Relaxed crystal structures

CsNaSe (P4/nmm), relaxed in HSE06:
{"group": "P4/nmm", "origin": 2, "cell": {"a": 4.993, "c": 8.144}, "sites": [["Na", "2a", 0.75, 0.25, 0], ["Se", "2c", 0.25, 0.25, 0.1957], ["Cs", "2c", 0.25, 0.25, 0.6524]]}

CsKSe (Pnma), relaxed in HSE06:
{"group": "Pnma", "cell": {"a": 8.946, "b": 5.342, "c": 9.858}, "sites": [["Cs", "4c", 0.0206, 0.25, 0.1794], ["K", "4c", 0.1456, 0.25, 0.5749], ["Se", "4c", 0.2755, 0.25, 0.8912]]}

CsKSe (P4/nmm), relaxed in HSE06:
{"group": "P4/nmm", "origin": 2, "cell": {"a": 5.705, "c": 8.077}, "sites": [["K", "2a", 0.75, 0.25, 0], ["Cs", "2b", 0.75, 0.25, 0.5], ["Se", "2c", 0.25, 0.25, 0.2253]]}

CsAuSe (I4/mmm), relaxed in HSE06:
{"group": "I4/mmm", "cell": {"a": 12.038, "c": 7.304}, "sites": [["Au", "8h", 0.1449, 0.1449, 0], ["Se", "8i", 0.2853, 0, 0], ["Cs", "8j", 0.2074, 0.5, 0]]}

CsAgSe (I4/mmm), relaxed in HSE06:
{"group": "I4/mmm", "cell": {"a": 12.339, "c": 7.31}, "sites": [["Ag", "8h", 0.1358, 0.1358, 0], ["Se", "8i", 0.283, 0, 0], ["Cs", "8j", 0.1946, 0.5, 0]]}

CsAgSe (I4/m), relaxed in HSE06:
{"group": "I4/m", "cell": {"a": 12.305, "c": 7.309}, "sites": [["Cs", "8h", 0.0225, 0.3056, 0], ["Ag", "8h", 0.354, 0.3768, 0], ["Se", "8h", 0.2173, 0.5241, 0]]}

CsTlSe (F-43m), relaxed in HSE06:
{"group": "F-43m", "cell": {"a": 13.701}, "sites": [["Se", "16e", 0.1151, 0.1151, 0.1151], ["Tl", "16e", 0.894, 0.894, 0.894], ["Cs", "16e", 0.3687, 0.3687, 0.3687]]}

KTlSe (F-43m), relaxed in HSE06:
{"group": "F-43m", "cell": {"a": 13.328}, "sites": [["Se", "16e", 0.1186, 0.1186, 0.1186], ["Tl", "16e", 0.8903, 0.8903, 0.8903], ["K", "16e", 0.3563, 0.3563, 0.3563]]}
